Relaxed point defects in Ga7AlAs8 (F-43m)

Each is one defect in a periodic cell, named by the atoms that it adds and removes. Nearby atoms may have rearranged, and its site needn't be the most stable one. Unless it was free, the lattice is the bulk crystal's, which may come from another functional.

One As vacancy (Al4As31Ga28, charge -3), loosely relaxed in r2SCAN:
63
Lattice="0 11.3366 0 -11.3366 0 0 0 0 11.3366" pbc="T T T"
Al -5.66 0.019 0.028
Al -11.322 5.681 0.028
Ga -5.655 5.685 0.016
Ga -2.794 2.837 0.094
Ga -8.503 8.548 0.096
Ga -2.746 8.598 0.057
As -1.313 1.301 1.253
As -10.041 10.027 1.252
As -7.11 1.428 1.427
As -9.913 4.231 1.427
As -4.239 4.296 1.46
As -7.045 7.101 1.46
As -1.378 7.106 1.47
As -4.236 9.965 1.473
Ga -2.77 0.12 2.802
Ga -5.67 2.844 2.838
Ga -0.066 2.771 2.766
Ga -8.496 5.67 2.839
Ga -11.221 8.569 2.801
Ga -8.569 11.272 2.765
Ga -2.796 5.718 2.868
Ga -5.624 8.545 2.869
As -9.928 1.411 4.232
As -1.377 9.963 4.234
As -4.246 1.447 4.281
As -7.073 4.266 4.278
As -1.391 4.272 4.256
As -9.895 7.093 4.281
As -4.213 7.128 4.312
As -7.07 9.95 4.258
Al -11.324 0.016 5.699
Ga -5.653 0.021 5.705
Ga -8.511 2.828 5.67
Ga -2.814 2.886 5.673
Ga -11.321 5.686 5.705
Al -5.646 5.695 5.698
Ga -8.454 8.524 5.673
Ga -2.765 8.572 5.709
As -7.083 1.434 7.114
As -1.398 1.492 7.077
As -9.906 4.256 7.113
As -4.224 4.298 7.122
As -7.042 7.116 7.124
As -9.847 9.941 7.077
As -4.18 9.994 7.15
As -1.345 7.159 7.152
Ga -5.674 2.88 8.524
Ga -8.463 5.667 8.525
Ga -2.786 5.726 8.545
Ga -5.613 8.556 8.545
Ga -8.552 0.087 8.581
Ga -2.749 0.14 8.618
Ga -11.253 2.789 8.581
Ga -11.201 8.594 8.621
As -1.396 4.258 9.945
As -7.083 9.944 9.944
Ga -1.412 9.93 9.881
As -4.277 1.504 9.967
As -7.096 4.245 9.964
As -9.836 7.065 9.968
As -4.21 7.13 9.981
As -10.12 1.22 10.08
Ga -8.596 2.746 11.269

One As vacancy (Al4As31Ga28, charge +1), relaxed in r2SCAN:
63
Lattice="0 11.3366 0 -11.3366 0 0 0 0 11.3366" pbc="T T T"
Ga -8.515 2.827 0.005
Ga -2.838 2.837 0.002
Ga -5.703 5.641 0.016
Ga -8.505 8.505 0.001
Ga -3.122 8.217 0.286
As -1.411 1.373 1.347
As -9.974 9.933 1.34
As -7.079 1.421 1.405
As -4.254 4.249 1.421
As -9.92 4.263 1.405
As -7.094 7.089 1.421
As -1.383 7.057 1.453
As -4.282 9.956 1.451
Ga -8.519 0.015 2.795
Ga -2.797 0.013 2.839
Ga -11.323 2.823 2.799
Ga -5.672 2.835 2.836
Ga -8.505 5.668 2.836
Ga -11.327 8.546 2.837
Ga -2.853 5.648 2.868
Ga -5.695 8.491 2.867
As -9.914 1.425 4.231
As -4.241 1.417 4.243
As -7.084 4.256 4.248
As -9.923 7.1 4.241
As -1.412 4.244 4.259
As -4.262 7.082 4.268
As -7.097 9.93 4.26
As -1.413 9.928 4.26
Al -11.323 0.021 5.65
Ga -5.636 0.013 5.683
Ga -8.497 2.842 5.657
Ga -2.841 2.83 5.676
Ga -11.325 5.701 5.68
Al -5.678 5.663 5.676
Ga -8.509 8.497 5.674
Ga -2.838 8.505 5.665
As -7.065 1.43 7.077
As -1.382 1.424 7.081
As -9.908 4.275 7.076
As -4.239 4.264 7.086
As -7.075 7.103 7.087
As -1.415 7.151 7.128
As -4.182 9.929 7.135
As -9.914 9.961 7.076
Ga -8.489 0.025 8.488
Ga -5.633 2.826 8.491
Ga -11.316 2.852 8.486
Ga -8.512 5.708 8.491
Ga -2.799 5.662 8.497
Ga -5.675 8.545 8.495
Ga -0.029 8.658 8.554
Ga -2.664 11.302 8.578
As -9.93 1.411 9.897
As -4.205 1.379 9.931
As -7.098 4.242 9.913
As -1.414 4.242 9.917
As -9.962 7.135 9.93
As -4.289 7.051 9.884
As -7.097 9.927 9.916
Ga -0.11 11.243 11.118
Al -5.682 0.001 11.313
Al -0.004 5.658 11.312

One As vacancy (Al4As31Ga28, charge -1), loosely relaxed in r2SCAN:
63
Lattice="0 11.3366 0 -11.3366 0 0 0 0 11.3366" pbc="T T T"
Ga -11.332 0.002 0.008
Al -11.333 5.672 0.033
Al -5.657 11.33 0.023
As -1.378 1.437 1.445
As -7.078 1.474 1.445
As -4.225 4.285 1.37
As -7.056 7.106 1.373
As -1.431 7.084 1.441
As -4.247 9.904 1.44
As -9.899 9.954 1.446
As -9.842 4.264 1.461
Ga -2.842 0.03 2.823
Ga -5.777 3.108 2.845
Ga -11.299 8.484 2.825
Ga -8.496 0.066 2.885
Ga -11.264 2.841 2.882
Ga -8.167 5.528 2.886
Ga -2.879 5.688 2.87
Ga -5.647 8.453 2.862
As -4.33 1.506 4.23
As -9.818 6.999 4.224
As -7.08 9.917 4.249
As -9.759 1.575 4.35
As -1.412 4.255 4.251
As -4.435 6.902 4.336
As -1.414 9.917 4.265
Al -6.18 5.17 5.415
Al -11.272 0.063 5.641
Ga -2.902 8.43 5.626
Ga -5.682 0.022 5.672
Ga -2.846 2.835 5.665
Ga -8.135 3.2 5.706
Ga -11.304 5.657 5.67
Ga -8.504 8.488 5.665
As -4.364 4.221 6.993
As -7.117 6.977 6.998
As -7.086 1.4 7.119
As -1.417 1.412 7.073
As -9.935 4.248 7.118
As -1.424 7.08 7.057
As -9.923 9.92 7.074
As -4.252 9.908 7.056
Ga -2.887 5.657 8.421
Ga -5.675 8.448 8.422
Ga -5.65 2.787 8.514
Ga -0.008 2.837 8.5
Ga -8.549 5.682 8.514
Ga -0.008 8.504 8.488
Ga -8.498 11.327 8.501
Ga -2.831 11.327 8.488
As -9.927 1.409 9.918
As -4.227 1.392 9.949
As -7.085 4.249 9.9
As -1.429 4.261 9.904
As -9.945 7.104 9.949
As -4.243 7.091 9.877
As -7.076 9.9 9.903
As -1.414 9.92 9.918
Ga -8.505 2.834 11.322
Ga -2.802 2.829 11.334
Ga -5.657 5.682 11.289
Ga -8.507 8.527 11.335
Ga -2.83 8.503 11.329

One As vacancy (Al4As31Ga28, charge -2, atomic moments summing to 0.6 μB), loosely relaxed in r2SCAN:
63
Lattice="0 11.3366 0 -11.3366 0 0 0 0 11.3366" pbc="T T T"
Al -5.656 0.004 0.034
Ga -5.655 5.684 0.011
Al 0.001 5.685 0.034
Ga -2.792 2.839 0.064
Ga -8.502 8.547 0.065
Ga -2.746 8.595 0.083
As -1.319 1.293 1.254
As -10.048 10.02 1.255
As -7.093 1.428 1.426
As -9.913 4.246 1.426
As -4.239 4.28 1.455
As -7.059 7.1 1.454
As -1.397 7.088 1.48
As -4.252 9.945 1.481
Ga -2.784 0.091 2.804
Ga -5.671 2.848 2.841
Ga -0.038 2.775 2.768
Ga -8.492 5.669 2.84
Ga -11.249 8.552 2.803
Ga -8.564 11.303 2.767
Ga -2.818 5.7 2.874
Ga -5.644 8.527 2.873
As -9.922 1.418 4.241
As -1.384 9.954 4.234
As -4.241 1.45 4.277
As -7.068 4.272 4.277
As -1.4 4.262 4.253
As -9.891 7.097 4.278
As -4.223 7.122 4.309
As -7.078 9.944 4.256
Al -11.326 0.013 5.681
Ga -5.66 0.034 5.696
Ga -8.5 2.84 5.664
Ga -2.825 2.891 5.678
Ga -11.309 5.679 5.695
Al -5.647 5.695 5.694
Ga -8.45 8.515 5.677
Ga -2.776 8.564 5.693
As -7.086 1.443 7.12
As -1.38 1.494 7.067
As -9.899 4.254 7.12
As -4.223 4.309 7.124
As -7.032 7.119 7.125
As -1.36 7.158 7.146
As -9.844 9.961 7.067
As -4.182 9.979 7.144
Ga -5.659 2.879 8.51
Ga -8.463 5.681 8.509
Ga -8.545 0.088 8.592
Ga -2.736 0.132 8.558
Ga -11.254 2.793 8.592
Ga -2.792 5.728 8.553
Ga -5.611 8.55 8.554
Ga -11.208 8.607 8.558
As -1.395 4.269 9.943
As -7.073 9.944 9.943
As -4.258 1.472 9.966
As -7.099 4.242 9.961
As -9.869 7.083 9.965
As -4.203 7.137 9.991
Ga -1.337 10.005 10.024
As -10.124 1.216 10.106
Ga -8.59 2.751 11.289

One Ga vacancy (Al4As32Ga27, charge -3), relaxed in r2SCAN:
63
Lattice="0 11.3366 0 -11.3366 0 0 0 0 11.3366" pbc="T T T"
Al 0.001 5.665 0.004
Al -5.67 11.335 0.004
Ga -2.78 2.789 0.077
Ga -8.546 8.556 0.079
As -1.27 1.321 1.273
As -10.014 10.066 1.273
As -7.104 1.415 1.414
As -9.92 4.231 1.415
As -4.249 4.261 1.419
As -7.074 7.085 1.419
As -1.396 7.125 1.401
As -4.21 9.938 1.401
Ga -2.758 0.103 2.762
Ga -5.67 2.826 2.823
Ga -0.074 2.787 2.783
Ga -8.509 5.665 2.823
Ga -2.81 5.694 2.815
Ga -5.641 8.524 2.815
Ga -11.231 8.577 2.761
Ga -8.547 11.26 2.782
As -9.929 1.405 4.231
As -1.396 9.938 4.213
As -4.247 1.415 4.251
As -7.089 4.246 4.254
As -1.414 4.259 4.253
As -9.92 7.088 4.251
As -4.248 7.086 4.254
As -7.075 9.921 4.253
Ga -2.81 8.525 5.646
Ga -5.671 0.009 5.674
Ga -8.518 2.817 5.666
Ga -2.819 2.826 5.675
Ga -11.327 5.664 5.674
Al -5.67 5.665 5.674
Ga -8.509 8.516 5.674
Al 0 11.334 5.675
As -7.102 1.405 7.105
As -1.41 1.414 7.109
As -9.93 4.233 7.106
As -4.251 4.246 7.093
As -7.089 7.085 7.093
As -1.414 7.086 7.079
As -9.92 9.924 7.11
As -4.249 9.921 7.078
Ga -5.664 2.817 8.521
Ga -8.519 5.672 8.521
Ga -2.82 5.664 8.512
Ga -5.67 8.515 8.513
Ga -8.585 0.079 8.59
Ga -11.257 2.75 8.59
Ga -0.075 8.556 8.551
Ga -2.78 11.261 8.551
As -4.227 1.406 9.933
As -7.102 4.233 9.933
As -1.411 4.231 9.924
As -9.929 7.109 9.934
As -4.247 7.087 9.924
As -7.105 9.924 9.924
As -1.271 10.065 10.018
As -10.116 1.219 10.122
Ga -2.759 8.576 11.236
Ga -8.584 2.75 11.261
Ga -5.671 5.663 11.33

One Ga vacancy (Al4As32Ga27, charge -2, atomic moments summing to 0.6 μB), relaxed in r2SCAN:
63
Lattice="0 11.3366 0 -11.3366 0 0 0 0 11.3366" pbc="T T T"
Ga -5.671 5.664 -0.001
Al -0.004 5.659 0.002
Al -5.676 11.331 0.002
Ga -2.788 2.808 0.079
Ga -8.526 8.547 0.08
As -1.3 1.308 1.256
As -10.026 10.035 1.256
As -7.106 1.417 1.407
As -9.918 4.229 1.407
As -4.255 4.263 1.428
As -7.072 7.079 1.428
As -1.394 7.107 1.418
As -4.228 9.941 1.418
Ga -2.766 0.091 2.767
Ga -5.673 2.827 2.827
Ga -0.054 2.779 2.765
Ga -8.508 5.662 2.827
Ga -2.819 5.689 2.828
Ga -5.645 8.516 2.828
Ga -11.243 8.569 2.767
Ga -8.555 11.281 2.765
As -9.932 1.402 4.224
As -4.245 1.414 4.25
As -1.411 4.251 4.244
As -9.921 7.09 4.25
As -7.084 9.923 4.245
As -1.395 9.94 4.212
As -7.088 4.247 4.253
As -4.243 7.092 4.267
Ga -5.67 0.018 5.676
Ga -8.515 2.819 5.661
Ga -2.824 2.834 5.67
Ga -11.317 5.666 5.676
Al -5.667 5.668 5.675
Ga -8.501 8.511 5.67
Ga -2.796 8.537 5.653
Al -0.001 11.334 5.668
As -7.104 1.408 7.102
As -1.396 1.434 7.096
As -9.927 4.231 7.102
As -4.247 4.252 7.094
As -7.083 7.087 7.094
As -1.412 7.098 7.094
As -9.902 9.939 7.096
As -4.236 9.923 7.094
Ga -2.797 0.016 8.54
Ga -5.671 2.828 8.513
Ga -8.507 5.665 8.513
Ga -2.814 5.664 8.518
Ga -11.32 8.538 8.541
Ga -5.671 8.522 8.517
Ga -8.577 0.084 8.592
Ga -11.251 2.758 8.592
As -4.246 1.43 9.945
As -7.102 4.234 9.932
As -1.41 4.229 9.923
As -9.905 7.089 9.945
As -4.244 7.092 9.921
As -7.105 9.926 9.923
As -1.347 9.988 9.967
As -10.125 1.209 10.117
Ga -8.586 2.749 11.258
Ga -2.79 8.545 11.312

One Al vacancy (Al3As32Ga28, charge -3), relaxed in r2SCAN:
63
Lattice="0 11.3366 0 -11.3366 0 0 0 0 11.3366" pbc="T T T"
Ga -2.844 2.844 0
Al -0.008 5.667 0.007
Ga -8.49 8.49 0
Al -5.666 11.325 0.007
As -7.083 1.414 1.408
As -1.422 1.416 1.421
As -9.919 4.249 1.408
As -4.253 4.255 1.439
As -7.08 7.082 1.44
As -1.431 7.071 1.43
As -9.917 9.912 1.421
As -4.262 9.903 1.43
Ga -2.849 0.001 2.847
Ga -0.001 2.844 2.843
Ga -11.334 8.485 2.847
Ga -8.49 11.333 2.843
Ga -5.747 2.89 2.879
Ga -8.445 5.587 2.88
Ga -2.918 5.749 2.917
Ga -5.586 8.415 2.918
As -9.925 1.409 4.257
As -4.256 1.446 4.255
As -1.44 4.255 4.252
As -9.889 7.079 4.255
As -7.08 9.893 4.252
As -1.432 9.903 4.26
As -6.937 4.397 4.354
As -4.449 6.885 4.449
Ga -8.429 2.905 5.559
Ga -2.918 8.416 5.586
Ga -2.881 2.89 5.746
Ga 0.001 5.67 5.665
Ga -8.444 8.452 5.747
Ga -5.665 11.335 5.664
Al -0.009 11.325 5.664
As -4.356 4.398 6.935
As -6.936 6.977 6.935
As -1.409 1.414 7.082
As -7.067 1.457 7.067
As -9.877 4.267 7.067
As -1.441 7.082 7.081
As -9.92 9.925 7.082
As -4.252 9.894 7.081
Ga -5.56 2.905 8.428
Ga -2.881 5.587 8.443
Ga -8.429 5.773 8.429
Ga -5.748 8.452 8.443
Ga -8.478 0.016 8.476
Ga -11.317 2.855 8.476
Ga 0 8.49 8.49
Ga -2.844 11.334 8.49
As -9.911 1.422 9.909
As -4.259 1.41 9.924
As -1.409 4.25 9.918
As -7.067 4.266 9.877
As -9.924 7.075 9.924
As -4.255 7.079 9.887
As -7.083 9.925 9.918
As -1.423 9.912 9.916
Ga -11.334 0 11.332
Ga -8.478 2.855 11.315
Ga -5.665 5.67 11.334
Ga -2.848 8.486 11.334

One Al vacancy (Al3As32Ga28, charge -2, atomic moments summing to 0.6 μB), relaxed in r2SCAN:
63
Lattice="0 11.3366 0 -11.3366 0 0 0 0 11.3366" pbc="T T T"
Al -0.006 5.678 0.009
Al -5.655 11.327 0.009
As -7.081 1.428 1.423
As -1.415 1.418 1.421
As -9.905 4.253 1.423
As -4.234 4.269 1.425
As -7.065 7.101 1.425
As -1.432 7.077 1.426
As -9.916 9.919 1.421
As -4.257 9.901 1.427
Ga 0 2.85 2.848
Ga -0.004 8.497 2.839
Ga -8.484 11.333 2.848
Ga -2.838 11.331 2.84
Ga -5.659 2.877 2.87
Ga -8.458 5.676 2.869
Ga -2.909 5.756 2.919
Ga -5.578 8.425 2.92
As -9.92 1.414 4.253
As -4.233 1.429 4.267
As -7.012 4.323 4.307
As -1.442 4.255 4.251
As -9.906 7.101 4.266
As -7.079 9.891 4.251
As -1.433 9.902 4.26
As -4.46 6.873 4.443
Ga -8.46 2.873 5.635
Ga -2.922 8.412 5.581
Ga -0.003 5.666 5.662
Ga -5.669 11.331 5.661
Al -0.009 11.325 5.668
Ga -2.862 2.882 5.751
Ga -8.452 8.471 5.751
As -4.371 4.365 6.919
As -6.969 6.963 6.921
As -7.064 1.438 7.084
As -1.405 1.409 7.092
As -9.896 4.27 7.083
As -1.443 7.081 7.071
As -9.924 9.929 7.092
As -4.253 9.892 7.071
Ga -5.573 2.896 8.435
Ga -2.891 5.602 8.425
Ga -8.439 5.761 8.436
Ga -5.731 8.444 8.425
Ga -8.486 0.014 8.491
Ga -11.321 2.849 8.491
Ga -0.003 8.491 8.492
Ga -2.843 11.331 8.493
As -9.907 1.428 9.923
As -4.257 1.411 9.922
As -7.065 4.269 9.876
As -1.417 4.253 9.911
As -9.923 7.078 9.922
As -4.258 7.075 9.878
As -7.08 9.918 9.91
As -1.422 9.912 9.915
Ga -11.332 0.002 11.333
Ga -2.836 2.839 11.332
Ga -8.465 2.868 11.322
Ga -5.665 5.669 11.327
Ga -8.495 8.5 11.332
Ga -2.846 8.488 11.327

One interstitial As atom (Al4As33Ga28, charge +1), loosely relaxed in r2SCAN:
65
Lattice="0 11.3366 0 -11.3366 0 0 0 0 11.3366" pbc="T T T"
Ga -2.874 2.762 0.044
As -7.217 1.262 1.291
As -1.412 1.393 1.441
As -9.968 4.263 1.403
As -4.284 4.393 1.419
As -1.393 7.145 1.389
As -7.118 7.156 1.411
As -9.959 9.928 1.422
As -4.25 9.894 1.383
Ga -5.527 1.99 2.726
Ga -8.667 5.833 2.727
Ga -0.02 2.849 2.846
Ga -2.791 5.805 2.833
Ga -11.334 8.508 2.842
Ga -5.669 8.537 2.844
Ga -2.684 11.131 2.786
Ga -8.562 11.285 2.876
As -5.27 4.03 3.712
As -9.943 1.426 4.25
As -1.463 4.274 4.23
As -4.034 1.044 4.31
As -9.994 7.121 4.278
As -4.25 7.176 4.287
As -7.118 9.901 4.272
As -1.332 9.866 4.295
As -7.437 4.677 4.432
Ga -2.886 2.84 5.621
Al -0.012 0.033 5.698
Ga -8.554 2.844 5.673
Ga -0.055 5.666 5.681
Ga -8.548 8.512 5.695
Ga -2.836 8.554 5.711
Ga -5.698 11.261 5.722
Al -5.709 5.846 5.758
As -7.079 1.453 7.057
As -1.449 1.455 7.087
As -9.968 4.267 7.112
As -4.301 4.274 7.059
As -1.45 7.089 7.105
As -9.947 9.945 7.097
As -7.129 7.175 7.179
As -4.267 9.918 7.158
Ga -8.514 0.036 8.475
Ga -2.844 0.037 8.512
Ga -0.054 2.846 8.532
Ga -5.674 2.863 8.499
Ga -8.554 5.699 8.514
Ga -2.875 5.658 8.5
Ga -0.019 8.512 8.504
Ga -5.693 8.527 8.567
As -9.931 1.44 9.916
As -4.3 1.419 9.932
As -7.108 4.278 9.903
As -9.967 7.096 9.937
As -4.266 7.082 9.923
As -7.135 9.933 9.901
As -1.429 9.943 9.91
As -1.498 4.25 9.967
Ga -0.004 0.012 11.322
Ga -8.536 2.899 11.309
Ga -5.751 5.736 11.313
Al -0.048 5.672 11.329
Ga -8.552 8.537 11.322
Ga -2.837 8.503 11.302
Al -5.687 11.268 11.288

One interstitial As atom (Al4As33Ga28, charge -1), loosely relaxed in r2SCAN:
65
Lattice="0 11.3366 0 -11.3366 0 0 0 0 11.3366" pbc="T T T"
Al -5.663 0.008 0.01
Ga -0.025 0.009 0.003
Ga -8.514 2.853 0
Ga -5.722 5.683 0.034
As -7.171 7.207 1.322
As -7.109 1.419 1.411
As -1.439 1.399 1.412
As -10.008 4.242 1.373
As -4.235 4.234 1.393
As -1.439 7.094 1.403
As -9.94 9.935 1.403
As -4.251 9.926 1.43
Ga -8.757 5.823 2.694
Ga -8.517 0.003 2.836
Ga -5.614 2.743 2.811
Ga -0.054 2.833 2.828
Ga -2.858 5.687 2.836
Ga -5.68 8.488 2.831
Ga -0.026 8.51 2.817
Ga -2.77 11.264 2.856
As -6.648 5.172 3.373
As -4.162 1.317 4.236
As -9.979 1.404 4.23
As -7.098 9.922 4.25
As -1.451 4.252 4.253
As -10.011 7.129 4.27
As -4.202 7.137 4.292
As -1.358 9.913 4.26
As -6.529 3.354 5.022
Al -5.696 5.668 5.602
Ga -5.68 0.001 5.688
Al -0.007 0.004 5.685
Ga -2.86 2.829 5.682
Ga -0.059 5.675 5.678
Ga -8.513 8.502 5.66
Ga -2.783 8.529 5.671
Ga -8.649 2.689 5.792
As -1.425 1.42 7.094
As -9.959 4.275 7.088
As -4.233 4.303 7.107
As -7.1 7.063 7.052
As -1.441 7.085 7.122
As -9.93 9.917 7.095
As -4.242 9.91 7.087
As -7.151 1.3 7.206
Ga -2.848 0.002 8.511
Ga -5.675 2.83 8.48
Ga -0.002 2.827 8.503
Ga -8.511 5.677 8.498
Ga -5.665 8.465 8.483
Ga -0.015 8.499 8.497
Ga -2.822 5.63 8.553
Ga -8.526 11.265 8.578
As -9.929 1.41 9.932
As -4.254 1.427 9.924
As -1.387 4.241 9.923
As -7.098 4.254 9.915
As -9.937 7.095 9.913
As -4.264 7.06 9.934
As -7.042 9.91 9.915
As -1.43 9.917 9.923
Ga -2.816 2.838 11.323
Al -0.035 5.683 11.318
Ga -2.868 8.507 11.331
Ga -8.538 8.579 11.266

One interstitial As atom (Al4As33Ga28, charge -3), loosely relaxed in r2SCAN:
65
Lattice="0 11.3366 0 -11.3366 0 0 0 0 11.3366" pbc="T T T"
Ga -8.502 2.816 0.013
Al -11.293 5.713 0.043
Ga -2.854 8.5 0.016
Ga -8.455 8.547 0.172
As -7.081 1.397 1.426
As -1.416 1.441 1.39
As -9.924 4.217 1.407
As -4.227 4.251 1.389
As -7.016 7.078 1.437
As -1.45 7.081 1.41
As -4.271 9.924 1.426
As -9.927 9.985 1.439
Ga -2.825 0.007 2.818
Ga -11.334 2.836 2.832
Ga -5.66 2.841 2.817
Ga -8.493 5.652 2.766
Ga -2.832 5.67 2.832
Ga -0.016 8.511 2.774
Ga -5.703 8.511 2.859
Ga -8.495 11.302 2.858
As -9.937 7.063 4.086
As -9.942 1.371 4.18
As -4.27 1.398 4.244
As -7.092 4.222 4.243
As -4.3 7.062 4.177
As -1.447 9.914 4.247
As -1.422 4.245 4.257
As -7.164 9.842 4.323
Al -0.028 0.047 5.648
Ga -8.458 2.641 5.604
Al -5.621 5.64 5.645
Ga -3.034 8.545 5.603
Ga -2.852 2.817 5.662
Ga -11.322 5.683 5.697
Ga -5.703 11.305 5.653
Ga -8.644 8.363 5.823
As -9.806 3.977 6.96
As -1.7 7.199 6.956
As -7.014 1.393 7.088
As -1.439 1.423 7.082
As -4.246 4.229 7.082
As -6.872 7.083 7.088
As -4.279 9.991 7.087
As -9.919 10.138 7.092
As -10.097 6.923 7.301
Ga -11.286 2.816 8.448
Ga -2.854 5.722 8.444
Ga -2.827 0.008 8.495
Ga -8.473 0.065 8.523
Ga -5.659 2.842 8.496
Ga -8.477 5.683 8.465
Ga -11.319 8.54 8.478
Ga -5.605 8.527 8.52
As -9.92 1.425 9.938
As -4.232 1.435 9.919
As -7.089 4.244 9.921
As -1.347 4.323 9.851
As -4.244 7.084 9.938
As -7.082 9.92 9.947
As -1.426 9.915 9.925
As -9.82 7.177 10.233
Ga -11.331 0.005 11.327
Al -5.661 0.007 11.326
Ga -2.776 2.89 11.271
Ga -5.664 5.672 11.326

One interstitial Ga atom (Al4As32Ga29, charge +3), relaxed in r2SCAN:
65
Lattice="0 11.3366 0 -11.3366 0 0 0 0 11.3366" pbc="T T T"
Ga -8.494 2.841 0.002
Ga -2.827 8.511 0.001
As -7.108 1.394 1.397
As -1.386 1.387 1.386
As -9.898 4.283 1.388
As -4.262 4.263 1.412
As -7.083 7.089 1.421
As -1.39 7.107 1.39
As -9.901 9.907 1.428
As -4.275 9.899 1.397
Ga -8.507 0.005 2.837
Ga -11.197 2.831 2.826
Ga -5.803 2.836 2.835
Ga -2.824 2.806 2.831
Ga -8.492 5.668 2.826
Ga -2.835 5.806 2.836
Ga -5.664 8.495 2.835
Ga -0.002 8.51 2.827
Ga -2.83 11.203 2.831
As -9.903 7.1 4.22
As -7.101 9.902 4.232
As -9.911 1.387 4.281
As -4.285 1.394 4.284
As -7.109 4.272 4.277
As -1.409 4.265 4.263
As -4.283 7.097 4.284
As -1.397 9.898 4.276
Ga -8.505 2.828 5.664
Al -5.687 5.673 5.686
Ga -11.22 5.765 5.749
Ga -8.506 8.5 5.685
Ga -2.835 8.495 5.664
Al -11.335 11.322 5.685
Ga -2.836 2.836 5.804
Ga -5.777 11.213 5.78
As -7.094 1.43 7.096
As -1.398 1.394 7.109
As -9.903 4.238 7.092
As -4.276 4.273 7.109
As -7.089 7.09 7.089
As -1.419 7.089 7.083
As -9.918 9.917 7.087
As -4.23 9.901 7.103
Ga -2.836 0.005 8.509
Ga -5.663 2.83 8.507
Ga -0.001 2.841 8.495
Ga -8.5 5.682 8.502
Ga -2.826 5.669 8.492
Ga -11.322 8.499 8.497
Ga -5.685 8.5 8.507
Ga -8.504 11.32 8.502
As -9.901 1.446 9.902
As -4.281 1.387 9.911
As -7.091 4.24 9.907
As -1.389 4.281 9.898
As -9.913 7.09 9.914
As -4.22 7.1 9.905
As -7.088 9.918 9.916
As -1.425 9.908 9.903
Ga -2.828 2.832 11.198
Ga -5.746 5.764 11.226
Ga -11.214 11.231 11.217
Al -11.324 5.685 11.322
Ga -8.496 8.499 11.323
Al -5.685 11.321 11.334

One interstitial Al atom (Al5As32Ga28, charge +3), relaxed in r2SCAN:
65
Lattice="0 11.3366 0 -11.3366 0 0 0 0 11.3366" pbc="T T T"
Ga -8.494 2.838 0
Ga -2.828 8.509 -0.001
As -7.105 1.393 1.399
As -1.404 1.401 1.404
As -9.898 4.278 1.389
As -4.259 4.256 1.413
As -7.087 7.092 1.424
As -1.391 7.105 1.39
As -9.906 9.912 1.427
As -4.273 9.897 1.399
Ga -8.506 0.002 2.838
Ga -11.196 2.833 2.832
Ga -5.799 2.835 2.833
Al -2.823 2.826 2.828
Ga -8.493 5.667 2.828
Ga -2.834 5.805 2.834
Ga -5.665 8.496 2.837
Ga 0 8.509 2.828
Ga -2.832 11.204 2.832
As -9.905 7.097 4.222
As -7.097 9.906 4.235
As -9.91 1.385 4.281
As -4.268 1.401 4.268
As -7.107 4.268 4.274
As -1.41 4.257 4.26
As -4.281 7.094 4.282
As -1.398 9.897 4.274
Ga -8.504 2.826 5.666
Al -5.685 5.669 5.685
Ga -11.233 5.762 5.746
Ga -8.503 8.5 5.681
Ga -2.836 8.495 5.666
Al -11.334 11.318 5.685
Ga -2.833 2.834 5.799
Ga -5.758 11.233 5.761
As -7.091 1.427 7.093
As -1.399 1.393 7.107
As -9.907 4.239 7.09
As -4.274 4.268 7.107
As -7.087 7.088 7.088
As -1.422 7.091 7.088
As -9.915 9.916 7.088
As -4.233 9.904 7.098
Ga -2.836 0.001 8.507
Ga -5.666 2.827 8.506
Ga 0 2.838 8.494
Ga -8.5 5.681 8.501
Ga -2.828 5.667 8.493
Ga -11.321 8.502 8.5
Ga -5.681 8.5 8.504
Ga -8.501 11.322 8.501
As -9.903 1.444 9.904
As -4.28 1.385 9.91
As -7.09 4.24 9.909
As -1.39 4.277 9.898
As -9.914 7.088 9.915
As -4.223 7.097 9.906
As -7.087 9.916 9.915
As -1.423 9.913 9.909
Ga -2.832 2.833 11.197
Ga -5.745 5.761 11.237
Ga -11.229 11.25 11.232
Al -11.323 5.681 11.323
Ga -8.499 8.502 11.322
Al -5.685 11.318 11.334
